Relaxed structures from a DFT study of O on Bi's site in free-standing monolayer BiOCl

They can include metastable forms and reference structures, such as a clean host or a free molecule. Learned potentials proposed many of the starting structures, and made any amorphous part.

A slab (Bi49Cl50O51, charge +2, net moment 1 μB), relaxed in HSE06:
150
Lattice="19.2772 0 0 0 19.2772 0 0 0 21" pbc="T T F"
Cl 0.206 3.817 6.632
Cl 15.445 19.057 6.627
Cl 3.729 15.537 6.657
Cl 3.853 3.813 6.788
Cl 7.683 3.819 6.835
Cl 11.529 3.859 6.821
Cl 15.362 3.902 6.805
Cl 0.017 7.748 6.819
Cl 7.677 7.734 6.837
Cl 11.524 7.739 6.822
Cl 15.406 7.733 6.821
Cl 3.855 7.76 6.821
Cl 7.638 11.623 6.849
Cl 11.528 11.583 6.835
Cl 15.446 11.579 6.832
Cl 11.502 15.405 6.818
Cl 15.449 15.408 6.784
Cl 0.077 15.453 6.843
Cl 3.812 19.189 6.842
Cl 11.514 19.246 6.817
Cl 0.012 11.584 6.862
Cl 3.805 11.617 6.861
Cl 7.646 15.456 6.861
Cl 7.679 19.252 6.864
Cl 0.03 19.232 6.959
Bi 2.172 17.093 7.946
Bi 1.834 2.201 8.017
Bi 17.059 17.43 8.012
Bi 17.426 1.837 8.223
Bi 9.629 1.937 8.205
Bi 5.781 1.964 8.236
Bi 13.484 1.957 8.214
Bi 5.778 5.801 8.219
Bi 9.643 5.798 8.192
Bi 13.496 5.766 8.168
Bi 17.306 5.777 8.216
Bi 1.923 5.891 8.194
Bi 1.92 9.638 8.218
Bi 5.769 9.632 8.22
Bi 9.618 9.643 8.211
Bi 13.463 9.618 8.191
Bi 17.325 9.631 8.205
Bi 9.63 13.493 8.218
Bi 13.459 13.483 8.216
Bi 17.293 13.477 8.228
Bi 9.623 17.343 8.216
Bi 13.369 17.34 8.19
Bi 1.858 13.419 8.266
Bi 5.803 13.46 8.254
Bi 5.842 17.406 8.271
O 0.045 2.069 9.298
O 17.191 19.217 9.295
O 1.971 3.904 9.393
O 13.462 3.859 9.431
O 0 5.773 9.432
O 15.404 5.801 9.432
O 13.432 15.405 9.448
O 1.869 15.49 9.438
O 15.357 17.291 9.389
O 3.772 17.398 9.442
O 13.489 19.262 9.429
O 9.65 0.006 9.48
O 3.83 1.864 9.501
O 7.709 1.927 9.489
O 11.572 1.934 9.457
O 15.401 1.938 9.451
O 5.775 3.841 9.457
O 9.622 3.862 9.465
O 17.325 3.861 9.452
O 3.857 5.83 9.452
O 7.696 5.782 9.473
O 11.542 5.795 9.454
O 1.92 7.723 9.48
O 5.787 7.721 9.471
O 9.611 7.721 9.459
O 13.468 7.721 9.454
O 17.329 7.69 9.458
O 15.401 9.641 9.464
O 19.256 9.614 9.482
O 3.851 9.652 9.493
O 7.685 9.66 9.488
O 11.541 9.651 9.458
O 1.899 11.549 9.512
O 5.75 11.593 9.494
O 9.602 11.577 9.487
O 13.48 11.565 9.47
O 17.337 11.554 9.488
O 3.805 13.534 9.498
O 7.67 13.511 9.493
O 11.541 13.475 9.469
O 15.42 13.486 9.452
O 9.611 15.411 9.49
O 17.397 15.431 9.494
O 5.729 15.458 9.498
O 11.539 17.342 9.477
O 7.716 17.363 9.512
O 5.807 0.01 9.56
O 19.253 13.458 9.555
O 0.853 18.376 10.547
Bi 11.641 0.021 10.728
Bi 15.536 0.012 10.698
Bi 19.249 3.724 10.701
Bi 15.451 3.81 10.726
Bi 3.783 3.859 10.729
Bi 7.731 3.892 10.706
Bi 11.579 3.872 10.721
Bi 19.242 7.62 10.731
Bi 7.707 7.717 10.741
Bi 11.561 7.701 10.716
Bi 15.39 7.682 10.721
Bi 15.369 11.532 10.704
Bi 11.545 11.555 10.739
Bi 3.846 15.409 10.695
Bi 15.398 15.48 10.725
Bi 7.846 0.014 10.78
Bi 3.859 7.69 10.753
Bi 19.247 11.416 10.779
Bi 3.857 11.534 10.761
Bi 7.714 11.548 10.763
Bi 7.726 15.406 10.76
Bi 11.57 15.404 10.75
Bi 4.085 0.128 10.867
Bi 19.127 15.177 10.851
O 0.253 19.007 11.362
Cl 17.254 2.007 12.031
Cl 9.638 1.927 12.12
Cl 13.467 1.94 12.086
Cl 2.041 2.085 12.097
Cl 1.96 5.794 12.081
Cl 5.774 5.806 12.106
Cl 9.609 5.786 12.099
Cl 13.449 5.814 12.085
Cl 17.322 5.796 12.088
Cl 17.338 9.63 12.12
Cl 1.909 9.652 12.132
Cl 5.756 9.678 12.126
Cl 9.599 9.664 12.116
Cl 13.478 9.655 12.098
Cl 9.587 13.505 12.125
Cl 13.458 13.489 12.103
Cl 5.704 13.56 12.126
Cl 17.174 17.221 12.096
Cl 13.47 17.3 12.078
Cl 9.615 17.352 12.13
Cl 5.673 1.802 12.21
Cl 1.835 13.58 12.161
Cl 17.464 13.595 12.206
Cl 5.715 17.432 12.159
O 2.442 17.261 12.824
Cl 2.336 17.229 14.373

A slab (Bi49Cl50O51, charge +1, net moment 2 μB), relaxed in HSE06:
150
Lattice="19.2772 0 0 0 19.2772 0 0 0 21" pbc="T T F"
Cl 0.2 3.855 7.729
Cl 15.42 19.081 7.734
Cl 3.864 15.411 7.799
Cl 19.206 0.074 7.854
Cl 3.86 3.813 7.9
Cl 7.705 3.826 7.937
Cl 11.536 3.865 7.917
Cl 15.343 3.933 7.88
Cl 0.019 7.739 7.917
Cl 3.868 7.729 7.917
Cl 7.707 7.708 7.934
Cl 11.544 7.733 7.921
Cl 15.41 7.741 7.917
Cl 0.008 11.543 7.94
Cl 3.849 11.538 7.925
Cl 7.711 11.567 7.94
Cl 11.571 11.573 7.934
Cl 15.451 11.572 7.936
Cl 0.078 15.435 7.916
Cl 7.738 15.428 7.925
Cl 11.55 15.41 7.917
Cl 15.465 15.418 7.9
Cl 3.841 19.196 7.918
Cl 7.733 19.267 7.941
Cl 11.538 19.257 7.918
Bi 2.166 17.112 9.03
Bi 1.794 2.13 9.147
Bi 17.153 17.478 9.153
Bi 5.751 1.918 9.343
Bi 9.618 1.923 9.309
Bi 17.368 1.907 9.257
Bi 13.47 1.969 9.313
Bi 5.772 5.768 9.327
Bi 9.636 5.793 9.306
Bi 13.489 5.789 9.279
Bi 17.308 5.806 9.315
Bi 1.93 5.854 9.301
Bi 1.935 9.628 9.316
Bi 5.788 9.628 9.323
Bi 9.634 9.644 9.314
Bi 13.485 9.641 9.306
Bi 17.353 9.658 9.31
Bi 1.924 13.416 9.346
Bi 9.648 13.49 9.322
Bi 13.508 13.504 9.326
Bi 17.36 13.526 9.34
Bi 9.649 17.341 9.316
Bi 13.426 17.347 9.298
Bi 5.86 17.352 9.348
Bi 5.796 13.481 9.354
O 17.145 0.024 10.348
O 19.252 2.132 10.344
O 1.957 3.878 10.501
O 13.459 3.878 10.54
O 0.006 5.761 10.538
O 15.399 5.818 10.539
O 1.938 15.419 10.495
O 3.854 17.333 10.495
O 15.401 17.321 10.501
O 0.166 17.579 10.544
O 13.517 19.271 10.54
O 9.657 0.006 10.583
O 3.828 1.854 10.58
O 7.708 1.912 10.588
O 11.579 1.936 10.566
O 15.379 1.978 10.552
O 5.775 3.822 10.563
O 9.628 3.854 10.577
O 17.296 3.898 10.553
O 3.858 5.807 10.558
O 7.702 5.766 10.58
O 11.544 5.793 10.568
O 1.926 7.714 10.58
O 5.797 7.707 10.575
O 9.628 7.713 10.569
O 13.482 7.732 10.568
O 17.339 7.698 10.566
O 3.873 9.636 10.58
O 7.709 9.636 10.585
O 15.423 9.65 10.577
O 19.27 9.62 10.582
O 11.564 9.651 10.57
O 1.914 11.537 10.598
O 5.795 11.56 10.589
O 9.643 11.569 10.586
O 13.511 11.577 10.58
O 17.363 11.568 10.586
O 0.022 13.479 10.624
O 3.848 13.45 10.553
O 7.716 13.483 10.589
O 11.571 13.483 10.575
O 15.456 13.504 10.563
O 5.827 15.428 10.555
O 9.643 15.404 10.582
O 13.473 15.419 10.56
O 17.423 15.453 10.575
O 7.74 17.362 10.599
O 11.564 17.35 10.58
O 1.686 19.11 10.551
O 5.799 19.255 10.628
O 0.532 18.736 11.061
Bi 11.622 0.012 11.834
Bi 15.528 0.049 11.772
Bi 19.227 3.746 11.774
Bi 3.778 3.805 11.828
Bi 15.429 3.848 11.825
Bi 7.713 3.871 11.812
Bi 11.567 3.874 11.82
Bi 3.867 7.685 11.845
Bi 7.71 7.714 11.84
Bi 11.564 7.714 11.826
Bi 15.403 7.709 11.822
Bi 19.265 7.653 11.834
Bi 3.888 11.563 11.836
Bi 11.564 11.566 11.84
Bi 15.409 11.564 11.812
Bi 7.714 15.389 11.837
Bi 11.592 15.411 11.842
Bi 15.472 15.496 11.826
Bi 3.978 0.048 11.935
Bi 0.001 11.478 11.856
Bi 7.725 11.553 11.864
Bi 19.237 15.303 11.928
Bi 3.783 15.495 11.853
Bi 7.799 19.275 11.855
Cl 1.998 2.015 13.139
Cl 17.277 1.991 13.103
Cl 17.265 17.292 13.133
Cl 9.647 1.922 13.222
Cl 13.479 1.939 13.199
Cl 1.951 5.776 13.183
Cl 5.779 5.787 13.211
Cl 9.623 5.77 13.214
Cl 13.457 5.817 13.204
Cl 17.334 5.799 13.199
Cl 1.909 9.625 13.224
Cl 5.798 9.634 13.23
Cl 9.637 9.642 13.228
Cl 17.354 9.631 13.221
Cl 13.506 9.656 13.214
Cl 1.889 13.549 13.216
Cl 5.802 13.474 13.217
Cl 9.645 13.481 13.23
Cl 13.494 13.502 13.21
Cl 2.104 17.165 13.243
Cl 13.504 17.328 13.182
Cl 5.725 17.383 13.217
Cl 9.654 17.366 13.225
Cl 5.661 1.795 13.271
Cl 17.476 13.615 13.264

A slab (Bi49Cl50O51, charge +1), relaxed in HSE06:
150
Lattice="19.2772 0 0 0 19.2772 0 0 0 21" pbc="T T F"
Cl 19.227 0.05 7.75
Cl 0.127 3.864 7.72
Cl 3.875 15.401 7.745
Cl 15.413 19.15 7.72
Cl 3.872 3.826 7.828
Cl 7.696 3.832 7.819
Cl 11.533 3.87 7.819
Cl 15.352 3.925 7.803
Cl 0.028 7.718 7.809
Cl 3.881 7.721 7.824
Cl 7.695 7.734 7.837
Cl 15.408 7.744 7.819
Cl 11.523 7.754 7.818
Cl 0.043 11.575 7.814
Cl 3.868 11.576 7.836
Cl 7.658 11.619 7.816
Cl 11.543 11.582 7.837
Cl 15.445 11.581 7.819
Cl 0.104 15.439 7.832
Cl 7.701 15.408 7.835
Cl 11.557 15.397 7.824
Cl 15.451 15.405 7.828
Cl 3.839 19.172 7.832
Cl 7.702 19.234 7.814
Cl 11.559 19.249 7.809
Bi 2.074 17.202 8.947
Bi 9.641 1.931 9.206
Bi 17.365 1.912 9.21
Bi 1.769 1.986 9.172
Bi 5.764 1.951 9.218
Bi 13.503 1.956 9.227
Bi 1.909 5.766 9.21
Bi 5.759 5.755 9.216
Bi 9.64 5.783 9.203
Bi 13.499 5.779 9.194
Bi 17.322 5.774 9.227
Bi 1.91 9.561 9.201
Bi 5.773 9.597 9.23
Bi 9.658 9.619 9.21
Bi 13.494 9.638 9.203
Bi 17.347 9.637 9.206
Bi 1.887 13.388 9.17
Bi 5.887 13.391 9.176
Bi 9.68 13.505 9.23
Bi 13.522 13.518 9.216
Bi 17.327 13.514 9.218
Bi 5.889 17.391 9.17
Bi 9.717 17.368 9.201
Bi 13.512 17.369 9.21
Bi 17.291 17.508 9.172
O 17.182 0.039 10.327
O 19.238 2.095 10.327
O 13.455 3.88 10.449
O 15.398 5.822 10.449
O 2.011 15.398 10.415
O 3.879 17.267 10.415
O 0.205 17.468 10.417
O 1.809 19.072 10.417
O 13.521 0.003 10.46
O 3.827 1.84 10.488
O 7.709 1.922 10.452
O 11.579 1.932 10.466
O 15.387 1.98 10.489
O 1.956 3.847 10.451
O 5.775 3.819 10.459
O 9.631 3.85 10.463
O 17.298 3.891 10.489
O 3.862 5.784 10.47
O 7.706 5.766 10.48
O 11.541 5.804 10.469
O 19.275 5.756 10.459
O 1.93 7.689 10.477
O 5.792 7.701 10.479
O 9.619 7.721 10.464
O 13.473 7.736 10.469
O 17.346 7.698 10.466
O 0.005 9.6 10.455
O 3.854 9.617 10.488
O 15.428 9.646 10.463
O 7.706 9.655 10.49
O 11.557 9.658 10.464
O 1.938 11.529 10.46
O 5.772 11.579 10.49
O 9.622 11.571 10.49
O 13.512 11.571 10.48
O 17.355 11.568 10.452
O 0.021 13.489 10.483
O 3.844 13.516 10.476
O 7.698 13.505 10.49
O 11.577 13.485 10.479
O 15.458 13.503 10.459
O 5.761 15.433 10.475
O 9.66 15.424 10.488
O 13.493 15.415 10.47
O 17.438 15.45 10.488
O 7.747 17.34 10.46
O 11.589 17.348 10.477
O 15.43 17.321 10.452
O 5.788 19.257 10.483
O 9.677 19.272 10.455
O 0.644 18.632 11.094
Bi 3.885 15.393 11.431
Bi 11.628 0.022 11.717
Bi 15.548 0.053 11.732
Bi 19.225 3.73 11.732
Bi 7.719 3.851 11.704
Bi 11.575 3.868 11.729
Bi 3.857 7.638 11.75
Bi 7.711 7.679 11.741
Bi 11.573 7.704 11.725
Bi 15.41 7.702 11.729
Bi 19.256 7.65 11.717
Bi 0.008 11.518 11.742
Bi 3.811 11.458 11.746
Bi 7.768 11.51 11.717
Bi 11.598 11.566 11.741
Bi 15.427 11.558 11.703
Bi 11.639 15.421 11.75
Bi 7.82 15.468 11.746
Bi 7.76 19.271 11.741
Bi 3.954 0.068 11.792
Bi 3.778 3.808 11.753
Bi 15.43 3.848 11.766
Bi 19.209 15.323 11.793
Bi 15.469 15.499 11.753
Cl 5.705 1.803 13.133
Cl 9.634 1.919 13.11
Cl 2.045 1.967 13.072
Cl 13.454 1.962 13.117
Cl 17.225 2.052 13.093
Cl 1.984 5.769 13.112
Cl 5.792 5.791 13.12
Cl 9.608 5.791 13.113
Cl 13.437 5.84 13.117
Cl 17.315 5.823 13.117
Cl 17.358 9.643 13.11
Cl 1.952 9.661 13.12
Cl 5.754 9.679 13.141
Cl 9.595 9.683 13.127
Cl 13.486 9.67 13.113
Cl 1.802 13.357 13.088
Cl 9.599 13.523 13.14
Cl 13.486 13.485 13.12
Cl 17.474 13.572 13.132
Cl 17.311 17.232 13.072
Cl 9.616 17.325 13.119
Cl 13.507 17.294 13.111
Cl 5.92 17.474 13.087
Cl 5.195 14.082 13.206
Cl 2.709 16.566 13.28

A slab (Bi49Cl50O51, charge +1), relaxed in HSE06:
150
Lattice="19.2772 0 0 0 19.2772 0 0 0 21" pbc="T T F"
Cl 0.23 3.83 7.568
Cl 15.465 19.082 7.641
Cl 3.878 3.812 7.732
Cl 15.372 3.896 7.748
Cl 3.767 15.523 7.701
Cl 0.011 0.032 7.836
Cl 7.709 3.808 7.772
Cl 11.552 3.848 7.763
Cl 0.031 7.747 7.756
Cl 7.708 7.719 7.77
Cl 11.54 7.725 7.757
Cl 15.421 7.724 7.76
Cl 3.879 7.753 7.757
Cl 0.023 11.558 7.787
Cl 3.861 11.588 7.793
Cl 7.673 11.615 7.78
Cl 11.538 11.578 7.767
Cl 15.445 11.559 7.762
Cl 11.53 15.418 7.763
Cl 15.463 15.405 7.769
Cl 0.105 15.464 7.816
Cl 7.658 15.465 7.806
Cl 3.846 19.227 7.839
Cl 7.691 19.249 7.813
Cl 11.551 19.243 7.773
Bi 1.833 2.204 8.969
Bi 2.094 17.103 9.029
Bi 9.658 5.796 9.143
Bi 13.508 5.773 9.128
Bi 13.483 9.624 9.145
Bi 17.196 17.45 9.091
Bi 9.648 1.936 9.157
Bi 17.417 1.862 9.17
Bi 5.787 1.958 9.181
Bi 13.508 1.957 9.17
Bi 5.795 5.798 9.173
Bi 17.327 5.787 9.179
Bi 1.942 5.892 9.153
Bi 1.937 9.64 9.171
Bi 5.788 9.633 9.169
Bi 9.636 9.638 9.157
Bi 17.349 9.632 9.154
Bi 1.895 13.421 9.212
Bi 5.817 13.455 9.196
Bi 9.651 13.488 9.164
Bi 13.488 13.486 9.16
Bi 17.306 13.468 9.178
Bi 9.65 17.343 9.164
Bi 13.448 17.337 9.153
Bi 5.819 17.391 9.224
O 0.051 2.094 10.239
O 17.165 -0.001 10.265
O 1.991 3.91 10.345
O 9.671 0 10.431
O 7.733 1.92 10.437
O 11.594 1.926 10.413
O 15.399 1.959 10.429
O 5.799 3.842 10.404
O 9.644 3.854 10.412
O 13.476 3.868 10.388
O 17.33 3.877 10.415
O 0.018 5.785 10.382
O 3.877 5.836 10.399
O 7.719 5.775 10.419
O 11.557 5.792 10.405
O 15.417 5.808 10.388
O 1.94 7.729 10.431
O 5.814 7.715 10.42
O 9.631 7.713 10.404
O 13.481 7.72 10.406
O 17.345 7.695 10.411
O -0.002 9.62 10.424
O 3.878 9.644 10.435
O 11.552 9.644 10.405
O 15.414 9.635 10.407
O 7.715 9.651 10.435
O 17.349 11.546 10.431
O 5.792 11.576 10.437
O 9.621 11.577 10.423
O 13.485 11.555 10.415
O 7.695 13.514 10.438
O 11.558 13.476 10.414
O 15.42 13.455 10.397
O 1.95 15.396 10.397
O 9.634 15.415 10.435
O 13.456 15.4 10.399
O 11.57 17.345 10.426
O 15.404 17.293 10.397
O 13.529 19.263 10.404
O 5.83 0.01 10.514
O 3.85 1.868 10.466
O 1.932 11.542 10.462
O 19.274 13.449 10.465
O 3.86 13.491 10.456
O 5.744 15.448 10.454
O 17.372 15.377 10.457
O 3.784 17.412 10.459
O 7.73 17.358 10.459
O 0.123 17.402 10.586
O 0.148 18.505 11.448
Bi 7.863 0.008 11.722
Bi 11.652 0.009 11.676
Bi 15.52 0.032 11.666
Bi 19.262 3.723 11.665
Bi 15.462 3.831 11.689
Bi 3.795 3.854 11.686
Bi 7.74 3.882 11.652
Bi 11.593 3.87 11.67
Bi 19.265 7.64 11.681
Bi 3.881 7.693 11.7
Bi 7.726 7.714 11.689
Bi 11.573 7.703 11.667
Bi 15.406 7.697 11.672
Bi 3.871 11.532 11.717
Bi 7.731 11.547 11.702
Bi 15.394 11.539 11.659
Bi 19.266 11.463 11.714
Bi 11.565 11.556 11.68
Bi 3.883 15.369 11.665
Bi 7.751 15.41 11.699
Bi 11.591 15.407 11.688
Bi 15.415 15.458 11.706
Bi 4.13 0.126 11.821
Bi 19.121 15.241 11.773
O 1.349 18.594 12.001
Cl 17.294 2.031 12.995
Cl 1.981 5.815 13.037
Cl 9.659 1.918 13.079
Cl 13.481 1.944 13.063
Cl 2.048 2.166 13.088
Cl 5.803 5.806 13.065
Cl 9.633 5.78 13.058
Cl 13.46 5.818 13.051
Cl 17.34 5.813 13.053
Cl 1.935 9.643 13.083
Cl 13.481 9.642 13.059
Cl 17.351 9.625 13.068
Cl 5.801 9.657 13.085
Cl 9.622 9.654 13.073
Cl 1.92 13.503 13.107
Cl 5.747 13.538 13.089
Cl 9.61 13.508 13.077
Cl 13.458 13.465 13.067
Cl 17.398 13.496 13.121
Cl 17.18 17.129 13.105
Cl 9.639 17.349 13.089
Cl 13.48 17.293 13.053
Cl 5.727 17.43 13.136
Cl 5.73 1.836 13.163
Cl 1.57 17.545 13.432

A slab (Bi49Cl50O51, net moment 1 μB), relaxed in HSE06:
150
Lattice="19.2772 0 0 0 19.2772 0 0 0 21" pbc="T T F"
Cl 0.193 3.85 7.723
Cl 15.417 19.08 7.728
Cl 19.197 0.072 7.847
Cl 3.851 15.412 7.784
Cl 3.853 3.806 7.885
Cl 7.698 3.82 7.915
Cl 11.526 3.86 7.897
Cl 15.34 3.928 7.863
Cl 0.015 7.731 7.896
Cl 3.862 7.724 7.897
Cl 7.697 7.703 7.91
Cl 11.536 7.728 7.896
Cl 15.404 7.738 7.896
Cl 0.004 11.54 7.921
Cl 3.84 11.537 7.903
Cl 7.702 11.565 7.916
Cl 11.562 11.569 7.91
Cl 15.445 11.565 7.913
Cl 0.073 15.429 7.901
Cl 7.73 15.427 7.904
Cl 11.543 15.408 7.897
Cl 15.459 15.417 7.884
Cl 3.834 19.188 7.903
Cl 7.725 19.263 7.923
Cl 11.534 19.255 7.898
Bi 2.16 17.108 9.039
Bi 1.787 2.124 9.16
Bi 17.148 17.475 9.164
Bi 5.747 1.912 9.342
Bi 9.615 1.921 9.304
Bi 17.362 1.901 9.263
Bi 13.466 1.959 9.317
Bi 1.921 5.846 9.299
Bi 5.765 5.765 9.322
Bi 9.63 5.788 9.296
Bi 13.483 5.785 9.276
Bi 17.305 5.801 9.316
Bi 1.933 9.624 9.311
Bi 5.782 9.623 9.311
Bi 9.627 9.642 9.306
Bi 13.481 9.639 9.296
Bi 17.346 9.655 9.302
Bi 1.919 13.413 9.339
Bi 5.793 13.476 9.35
Bi 9.646 13.485 9.312
Bi 13.504 13.504 9.323
Bi 17.358 13.525 9.34
Bi 9.645 17.333 9.313
Bi 13.424 17.345 9.301
Bi 5.854 17.351 9.342
O 19.242 2.127 10.348
O 17.142 0.024 10.351
O 1.958 3.873 10.501
O 13.448 3.876 10.53
O 15.391 5.819 10.53
O 19.274 5.767 10.531
O 3.844 13.447 10.549
O 1.935 15.418 10.494
O 3.847 17.327 10.492
O 15.395 17.31 10.503
O 13.5 19.271 10.534
O 9.653 0.002 10.575
O 3.823 1.847 10.579
O 7.704 1.909 10.579
O 11.572 1.933 10.559
O 15.371 1.979 10.555
O 5.77 3.818 10.555
O 9.618 3.852 10.565
O 17.289 3.898 10.554
O 3.854 5.805 10.554
O 7.695 5.763 10.57
O 11.539 5.795 10.555
O 1.924 7.71 10.573
O 5.791 7.701 10.565
O 9.619 7.71 10.556
O 13.472 7.728 10.555
O 17.335 7.695 10.557
O 3.864 9.635 10.571
O 7.705 9.636 10.575
O 11.557 9.648 10.556
O 15.416 9.649 10.564
O 19.265 9.614 10.573
O 1.912 11.53 10.59
O 5.789 11.559 10.581
O 9.632 11.562 10.575
O 13.505 11.572 10.569
O 17.359 11.562 10.577
O 0.014 13.47 10.622
O 7.709 13.478 10.581
O 11.567 13.476 10.565
O 15.45 13.497 10.555
O 5.822 15.423 10.551
O 9.634 15.403 10.572
O 13.463 15.413 10.553
O 17.42 15.446 10.577
O 11.557 17.344 10.575
O 7.738 17.355 10.592
O 0.154 17.579 10.556
O 1.681 19.105 10.559
O 5.797 19.252 10.625
O 0.523 18.738 11.067
Bi 11.621 0.008 11.824
Bi 15.529 0.051 11.789
Bi 19.212 3.74 11.786
Bi 3.77 3.804 11.826
Bi 15.423 3.843 11.826
Bi 7.71 3.867 11.801
Bi 11.562 3.871 11.816
Bi 19.257 7.648 11.822
Bi 3.861 7.68 11.837
Bi 7.704 7.709 11.829
Bi 11.559 7.71 11.81
Bi 15.397 7.706 11.815
Bi 19.274 11.474 11.847
Bi 3.881 11.557 11.825
Bi 11.56 11.563 11.83
Bi 15.403 11.56 11.8
Bi 7.712 15.386 11.827
Bi 11.59 15.405 11.837
Bi 3.783 15.49 11.845
Bi 15.471 15.496 11.829
Bi 7.795 19.27 11.849
Bi 3.973 0.052 11.935
Bi 7.722 11.547 11.85
Bi 19.231 15.294 11.931
Cl 17.243 2.027 13.141
Cl 9.635 1.921 13.228
Cl 13.462 1.95 13.21
Cl 2.019 2.009 13.159
Cl 1.957 5.779 13.191
Cl 5.779 5.784 13.217
Cl 9.612 5.772 13.217
Cl 13.445 5.822 13.211
Cl 17.32 5.807 13.209
Cl 1.907 9.622 13.231
Cl 5.793 9.633 13.231
Cl 9.629 9.637 13.231
Cl 17.348 9.629 13.226
Cl 13.494 9.652 13.216
Cl 1.887 13.534 13.221
Cl 5.794 13.471 13.224
Cl 9.635 13.473 13.232
Cl 13.483 13.486 13.217
Cl 13.488 17.312 13.192
Cl 17.255 17.253 13.159
Cl 5.731 17.372 13.22
Cl 9.645 17.361 13.233
Cl 5.668 1.788 13.277
Cl 17.473 13.597 13.271
Cl 2.108 17.155 13.259

A slab (Bi49Cl50O51, charge -1, net moment 2 μB), relaxed in HSE06:
150
Lattice="19.2772 0 0 0 19.2772 0 0 0 21" pbc="T T F"
Cl 0.268 3.831 7.644
Cl 0.267 15.445 7.644
Cl 15.328 0 7.769
Cl 3.872 3.803 7.85
Cl 11.539 3.862 7.843
Cl 15.377 3.905 7.823
Cl 0.028 7.735 7.835
Cl 3.871 7.728 7.835
Cl 11.541 7.71 7.831
Cl 15.432 7.723 7.828
Cl 0.028 11.539 7.835
Cl 3.871 11.547 7.835
Cl 11.541 11.565 7.831
Cl 15.432 11.552 7.828
Cl 11.54 15.414 7.843
Cl 15.377 15.371 7.823
Cl 3.872 15.473 7.849
Cl 0.034 0.001 7.887
Cl 7.696 -0.001 7.916
Cl 11.55 0 7.86
Cl 7.704 3.811 7.875
Cl 7.713 7.696 7.851
Cl 7.713 11.579 7.851
Cl 7.704 15.464 7.875
Cl 3.871 -0.001 7.954
Bi 1.841 2.203 9.125
Bi 1.841 17.073 9.125
Bi 13.497 5.77 9.239
Bi 13.486 9.638 9.248
Bi 13.497 13.506 9.239
Bi 5.741 1.91 9.345
Bi 9.638 1.928 9.271
Bi 13.523 1.923 9.253
Bi 17.379 1.871 9.27
Bi 5.789 5.777 9.307
Bi 9.647 5.783 9.255
Bi 17.321 5.804 9.282
Bi 1.957 5.885 9.282
Bi 1.939 9.638 9.272
Bi 5.797 9.638 9.276
Bi 9.635 9.638 9.253
Bi 17.358 9.638 9.251
Bi 1.957 13.392 9.282
Bi 5.789 13.5 9.307
Bi 9.647 13.494 9.255
Bi 17.322 13.473 9.282
Bi 9.638 17.348 9.271
Bi 5.74 17.367 9.346
Bi 13.523 17.352 9.253
Bi 17.38 17.404 9.27
O 0.014 2.176 10.321
O 0.014 17.101 10.321
O 17.23 -0.001 10.377
O 9.673 -0.001 10.54
O 13.533 -0.001 10.508
O 11.585 1.928 10.52
O 15.421 1.96 10.521
O 5.796 3.833 10.537
O 2.001 3.913 10.483
O 9.638 3.853 10.525
O 13.482 3.875 10.494
O 17.305 3.903 10.521
O 0.012 5.784 10.494
O 7.715 5.769 10.537
O 11.56 5.788 10.505
O 15.413 5.825 10.485
O 3.875 5.853 10.516
O 1.93 7.738 10.537
O 5.822 7.717 10.531
O 9.635 7.704 10.506
O 13.48 7.725 10.504
O 17.348 7.704 10.504
O 3.88 9.638 10.516
O 7.73 9.638 10.53
O 11.554 9.638 10.5
O 15.423 9.638 10.496
O 19.269 9.638 10.516
O 1.93 11.538 10.537
O 5.822 11.56 10.531
O 9.635 11.572 10.506
O 13.481 11.551 10.504
O 17.348 11.571 10.504
O 3.875 13.423 10.516
O 0.012 13.491 10.494
O 7.715 13.507 10.537
O 11.56 13.488 10.505
O 15.413 13.451 10.485
O 2.001 15.363 10.483
O 5.795 15.443 10.537
O 9.638 15.423 10.525
O 13.483 15.401 10.494
O 17.305 15.374 10.521
O 11.586 17.348 10.52
O 15.421 17.316 10.521
O 3.814 1.848 10.629
O 7.734 1.907 10.563
O 3.813 17.428 10.627
O 7.735 17.368 10.563
O 5.81 -0.001 10.666
O 1.277 -0.001 11.357
Bi 15.556 -0.001 11.75
Bi 7.847 -0.001 11.826
Bi 11.653 -0.001 11.771
Bi 3.788 3.803 11.845
Bi 15.44 3.837 11.79
Bi 19.226 3.795 11.758
Bi 7.728 3.865 11.771
Bi 11.594 3.851 11.764
Bi 3.886 7.704 11.801
Bi 7.729 7.717 11.793
Bi 11.567 7.706 11.761
Bi 15.402 7.714 11.762
Bi 19.27 7.702 11.783
Bi 3.886 11.573 11.801
Bi 7.729 11.56 11.793
Bi 11.567 11.57 11.761
Bi 15.402 11.563 11.762
Bi 19.27 11.575 11.783
Bi 7.728 15.412 11.771
Bi 11.594 15.425 11.764
Bi 15.44 15.439 11.79
Bi 3.789 15.475 11.845
Bi 19.226 15.482 11.758
Bi 4.082 0.001 11.984
O 0.396 -0.001 12.152
Cl 17.271 2.076 13.138
Cl 17.27 17.2 13.138
Cl 9.67 1.926 13.214
Cl 13.482 1.96 13.182
Cl 5.811 5.822 13.204
Cl 9.643 5.784 13.188
Cl 13.468 5.829 13.178
Cl 17.331 5.826 13.177
Cl 1.973 5.856 13.161
Cl 1.905 9.637 13.185
Cl 5.833 9.638 13.207
Cl 9.647 9.638 13.193
Cl 13.486 9.637 13.178
Cl 17.35 9.637 13.169
Cl 1.972 13.419 13.161
Cl 13.469 13.446 13.178
Cl 17.33 13.449 13.177
Cl 5.811 13.452 13.204
Cl 9.643 13.491 13.189
Cl 13.482 17.316 13.182
Cl 9.67 17.351 13.214
Cl 5.76 1.861 13.284
Cl 5.76 17.413 13.284
Cl 2.094 2.271 13.355
Cl 2.094 17.005 13.356
